Relaxed structures: Cmcm NiB(010) on P21/c HfO2(11-1)

10 cells of NiB(010) on 2 of HfO2(11-1), with [10-2] along [101]; the film is strained by +1.7% and −0.3% in the plane and −0.2% along its normal. The learned potential PET-MAD placed the film on the substrate, for up to three pairs of terminations. DFT then relaxed up to 6 Å on each side of the interface, with the rest of the substrate held and the rest of the film rigid, and the same atoms of each slab alone.

The interface (60 B, 48 Hf, 60 Ni and 96 O atoms), relaxed in r2SCAN+rVV10:
264
Lattice="6.7011 0 0 -0.268 13.0119 0 0 0 43.2" pbc="T T F"
O 4.355 2.137 7.098
O 0.871 8.643 7.098
O 1.393 1.304 7.544
O 4.61 7.81 7.544
O 6.086 4.485 7.643
O 2.601 10.991 7.643
O 5.948 0.157 8.047
Hf 6.097 2.254 7.993
O 2.463 6.662 8.047
Hf 2.613 8.76 7.993
O 3.078 4.288 8.206
O 6.294 10.794 8.206
Hf 4.458 5.872 8.267
Hf 0.974 12.378 8.267
Hf 2.988 2.244 8.528
Hf 6.205 8.75 8.528
Hf 1.156 5.16 8.553
Hf 4.373 11.666 8.553
O 3.2 0.106 9.051
O 6.416 6.612 9.051
O 1.008 3.191 9.256
O 4.224 9.697 9.256
O 4.912 2.402 9.588
O 1.428 8.909 9.588
O 4.22 6.134 10.228
O 0.735 12.64 10.228
O 1.455 5.437 10.611
O 4.672 11.943 10.611
O 2.738 2.02 10.828
O 5.955 8.526 10.828
Hf 6.169 6.36 11.152
Hf 2.684 12.866 11.152
O 5.993 4.32 11.307
O 2.509 10.826 11.307
Hf 1.229 3.392 11.391
Hf 4.445 9.898 11.391
Hf 4.686 2.76 11.581
Hf 1.202 9.266 11.581
O 6.627 1.845 11.694
O 3.143 8.351 11.694
Hf 2.943 6.339 11.858
Hf 6.16 12.845 11.858
O 3.189 4.167 12.157
O 6.406 10.673 12.157
O 4.451 0.744 12.365
O 0.967 7.249 12.365
O 4.879 6.458 12.736
O 1.394 12.964 12.736
O 1.018 3.814 13.405
O 4.235 10.32 13.405
O 4.93 3.023 13.776
O 1.446 9.529 13.776
O 2.709 6.116 13.984
O 5.926 12.622 13.984
Hf 2.956 3.932 14.294
Hf 6.173 10.438 14.294
O 2.761 1.908 14.434
O 5.977 8.414 14.434
Hf 4.698 1.02 14.554
Hf 1.214 7.525 14.554
Hf 1.467 0.35 14.725
Hf 4.683 6.856 14.725
O -0.08 5.967 14.845
O 3.136 12.473 14.845
Hf 6.426 3.943 14.985
Hf 2.941 10.449 14.985
O -0.029 1.759 15.295
O 3.188 8.265 15.295
O 4.452 4.853 15.504
O 0.967 11.358 15.504
O 1.662 4.062 15.874
O 4.879 10.568 15.874
O 4.503 1.417 16.543
O 1.018 7.923 16.543
O 1.714 0.626 16.914
O 4.93 7.132 16.914
O 6.194 3.72 17.123
O 2.709 10.225 17.123
Hf 6.441 1.535 17.432
Hf 2.956 8.041 17.432
O 2.761 6.017 17.573
O 5.977 12.523 17.573
Hf 4.698 5.129 17.692
Hf 1.214 11.635 17.692
Hf 1.467 4.459 17.864
Hf 4.683 10.965 17.864
O 3.404 3.57 17.983
O -0.08 10.076 17.983
Hf 3.209 1.546 18.124
Hf 6.426 8.052 18.124
O -0.029 5.868 18.433
O 3.188 12.374 18.433
O 1.235 2.456 18.642
O 4.452 8.962 18.642
O 5.147 1.665 19.012
O 1.662 8.171 19.012
O 4.503 5.526 19.682
O 1.018 12.032 19.682
O 1.708 4.747 20.061
O 4.918 11.253 20.055
O 2.977 1.324 20.263
O 6.197 7.816 20.269
Hf 6.434 5.65 20.584
Hf 2.945 12.149 20.572
O 6.228 3.633 20.708
O 2.745 10.133 20.703
Hf 1.473 2.731 20.822
Hf 4.689 9.234 20.827
Hf 4.944 2.075 21.005
Hf 1.468 8.566 21.012
O 0.171 1.171 21.093
O 3.398 7.667 21.086
Hf 6.42 12.162 21.25
Hf 3.213 5.654 21.277
O 3.445 3.471 21.585
O -0.033 9.971 21.553
O 4.705 0.056 21.815
O 1.237 6.544 21.837
O 5.143 5.833 22.19
O 1.659 12.339 22.164
O 1.25 3.104 22.797
O 4.464 9.615 22.796
O 5.194 2.291 23.168
O 1.725 8.772 23.156
O 6.175 11.915 23.338
O 2.979 5.424 23.419
Hf 3.208 3.221 23.743
Hf 6.433 9.732 23.703
Hf 4.982 0.298 23.916
O 3.055 1.202 23.989
Hf 1.524 6.831 23.967
O 6.295 7.709 24.028
Hf 1.42 12.637 24.147
O 0.212 5.293 24.245
Hf 4.943 6.152 24.188
O 3.394 11.831 24.293
Hf 0 3.237 24.398
Hf 3.233 9.773 24.433
O 3.456 7.622 24.72
O 1.27 10.64 24.744
O 0.126 0.977 24.758
O 4.773 4.151 24.838
O 1.85 3.304 25.202
O 5.126 9.998 25.186
Ni 6.68 0.284 26.833
Ni 5.181 4.207 26.937
Ni 3.773 7.958 26.879
Ni 5.261 10.828 26.911
Ni 1.337 2.923 26.996
Ni -0.132 6.819 27.019
Ni 1.128 9.355 26.99
Ni 2.482 12.07 27.019
Ni 4.002 1.571 27.055
Ni 2.564 5.543 27.068
B 2.009 0.932 27.427
B 5.999 2.267 27.4
B 4.578 6.152 27.391
B 1.815 7.428 27.358
B 3.135 10.025 27.397
B 0.47 11.418 27.446
B 4.465 12.688 27.386
B 0.57 4.885 27.492
B 5.858 8.733 27.491
B 3.282 3.552 27.583
B 4.486 9.389 28.299
B 0.64 1.585 28.375
B 4.674 2.897 28.441
B 5.902 5.489 28.425
B 1.803 10.708 28.382
B 5.809 12.06 28.42
B 3.377 0.291 28.476
B 1.914 4.227 28.467
B 3.208 6.821 28.459
B 0.531 8.112 28.461
Ni 5.386 0.954 29.045
Ni -0.055 3.546 29.036
Ni 5.194 7.441 29.038
Ni 2.517 8.738 29.031
Ni -0.196 10.076 29.012
Ni 3.813 11.343 29.005
Ni 1.089 12.678 29.043
Ni 2.633 2.232 29.058
Ni 3.957 4.876 29.06
Ni 1.204 6.191 29.079
Ni 3.365 0.288 30.525
Ni 0.651 1.601 30.521
Ni 4.645 2.904 30.521
Ni 1.939 4.206 30.526
Ni 5.929 5.502 30.531
Ni 3.217 6.818 30.526
Ni 0.499 8.128 30.526
Ni 4.512 9.405 30.497
Ni 1.8 10.711 30.506
Ni 5.792 12.012 30.511
B 5.356 0.95 31.099
B 2.643 2.248 31.102
B -0.063 3.551 31.096
B 3.935 4.858 31.105
B 1.224 6.164 31.107
B 5.216 7.458 31.095
B 2.513 8.763 31.09
B -0.198 10.067 31.084
B 3.8 11.352 31.08
B 1.09 12.66 31.099
B 0.006 0.302 32.089
B 4 1.603 32.089
B 1.292 2.904 32.089
B 5.286 4.205 32.089
B 2.579 5.506 32.089
B -0.128 6.808 32.089
B 3.866 8.109 32.089
B 1.158 9.41 32.089
B 5.152 10.711 32.089
B 2.445 12.012 32.089
Ni 2.001 0.952 32.651
Ni 5.995 2.253 32.651
Ni 3.287 3.554 32.651
Ni 0.58 4.855 32.651
Ni 4.574 6.156 32.651
Ni 1.867 7.458 32.651
Ni 5.861 8.759 32.651
Ni 3.153 10.06 32.651
Ni 0.446 11.361 32.651
Ni 4.44 12.662 32.651
Ni 0.005 0.302 34.135
Ni 3.999 1.603 34.135
Ni 1.291 2.904 34.135
Ni 5.285 4.206 34.135
Ni 2.578 5.507 34.135
Ni -0.129 6.808 34.135
Ni 3.865 8.109 34.135
Ni 1.157 9.41 34.135
Ni 5.151 10.711 34.135
Ni 2.444 12.013 34.135
B 2.003 0.956 34.744
B 5.997 2.257 34.744
B 3.29 3.558 34.744
B 0.582 4.859 34.744
B 4.576 6.16 34.744
B 1.869 7.462 34.744
B 5.863 8.763 34.744
B 3.156 10.064 34.744
B 0.448 11.365 34.744
B 4.442 12.666 34.744
B 3.357 0.304 35.758
B 0.649 1.605 35.758
B 4.643 2.907 35.758
B 1.936 4.208 35.758
B 5.93 5.509 35.758
B 3.223 6.81 35.758
B 0.515 8.111 35.758
B 4.509 9.413 35.758
B 1.802 10.714 35.758
B 5.796 12.015 35.758
Ni 5.354 0.958 36.169
Ni 2.647 2.259 36.169
Ni -0.06 3.56 36.169
Ni 3.934 4.861 36.169
Ni 1.227 6.162 36.169
Ni 5.22 7.464 36.169
Ni 2.513 8.765 36.169
Ni -0.194 10.066 36.169
Ni 3.8 11.367 36.169
Ni 1.093 12.668 36.169

The strained slab of Cmcm NiB(010) alone (60 B and 60 Ni atoms), relaxed in r2SCAN+rVV10:
120
Lattice="6.7011 0 0 -0.268 13.0119 0 0 0 22.4" pbc="T T F"
Ni 6.687 0.301 6.628
Ni 3.979 1.6 6.628
Ni 1.273 2.904 6.628
Ni 5.268 4.205 6.628
Ni 2.559 5.506 6.628
Ni 6.553 6.806 6.628
Ni 3.847 8.108 6.628
Ni 1.139 9.409 6.628
Ni 5.133 10.71 6.628
Ni 2.427 12.012 6.628
B 1.984 0.952 7.011
B 5.977 2.253 7.012
B 3.27 3.554 7.012
B 0.563 4.855 7.011
B 4.557 6.157 7.011
B 1.85 7.458 7.012
B 5.844 8.759 7.012
B 3.136 10.06 7.012
B 0.429 11.361 7.012
B 4.423 12.662 7.011
B 3.337 0.301 8.032
B 0.63 1.602 8.031
B 4.624 2.903 8.03
B 1.917 4.205 8.031
B 5.911 5.506 8.032
B 3.203 6.807 8.031
B 0.496 8.108 8.031
B 4.49 9.409 8.031
B 1.783 10.711 8.031
B 5.776 12.012 8.031
Ni 5.334 0.952 8.653
Ni 2.627 2.253 8.653
Ni 6.621 3.554 8.654
Ni 3.914 4.856 8.653
Ni 1.207 6.157 8.654
Ni 5.201 7.458 8.654
Ni 2.493 8.759 8.653
Ni 6.487 10.06 8.654
Ni 3.78 11.361 8.654
Ni 1.073 12.662 8.653
Ni 3.337 0.301 10.125
Ni 0.63 1.602 10.125
Ni 4.624 2.903 10.125
Ni 1.917 4.205 10.125
Ni 5.911 5.506 10.125
Ni 3.203 6.807 10.125
Ni 0.496 8.108 10.125
Ni 4.49 9.409 10.125
Ni 1.783 10.71 10.125
Ni 5.777 12.012 10.125
B 5.334 0.951 10.702
B 2.627 2.252 10.702
B 6.62 3.553 10.702
B 3.913 4.854 10.702
B 1.206 6.156 10.702
B 5.2 7.457 10.702
B 2.493 8.758 10.702
B 6.486 10.059 10.702
B 3.779 11.361 10.702
B 1.072 12.662 10.702
B 6.688 0.301 11.695
B 3.98 1.602 11.695
B 1.273 2.903 11.695
B 5.267 4.204 11.695
B 2.56 5.505 11.695
B 6.554 6.807 11.695
B 3.846 8.108 11.695
B 1.139 9.409 11.695
B 5.133 10.71 11.695
B 2.426 12.011 11.695
Ni 1.981 0.951 12.256
Ni 5.975 2.252 12.256
Ni 3.268 3.553 12.256
Ni 0.561 4.854 12.256
Ni 4.555 6.155 12.256
Ni 1.847 7.457 12.256
Ni 5.841 8.758 12.256
Ni 3.134 10.059 12.256
Ni 0.427 11.36 12.256
Ni 4.421 12.662 12.256
Ni 6.687 0.301 13.74
Ni 3.979 1.602 13.74
Ni 1.272 2.904 13.74
Ni 5.266 4.205 13.74
Ni 2.559 5.506 13.74
Ni 6.553 6.807 13.74
Ni 3.845 8.108 13.74
Ni 1.138 9.409 13.74
Ni 5.132 10.711 13.74
Ni 2.425 12.012 13.74
B 1.984 0.955 14.35
B 5.978 2.256 14.35
B 3.27 3.557 14.35
B 0.563 4.858 14.35
B 4.557 6.16 14.35
B 1.85 7.461 14.35
B 5.844 8.762 14.35
B 3.136 10.063 14.35
B 0.429 11.364 14.35
B 4.423 12.665 14.35
B 3.337 0.303 15.364
B 0.63 1.605 15.364
B 4.624 2.906 15.364
B 1.917 4.207 15.364
B 5.911 5.508 15.364
B 3.203 6.809 15.364
B 0.496 8.111 15.364
B 4.49 9.412 15.364
B 1.783 10.713 15.364
B 5.777 12.014 15.364
Ni 5.335 0.957 15.774
Ni 2.628 2.258 15.774
Ni 6.622 3.559 15.774
Ni 3.915 4.861 15.774
Ni 1.208 6.162 15.774
Ni 5.201 7.463 15.774
Ni 2.494 8.764 15.774
Ni 6.488 10.065 15.774
Ni 3.781 11.367 15.774
Ni 1.073 12.668 15.774
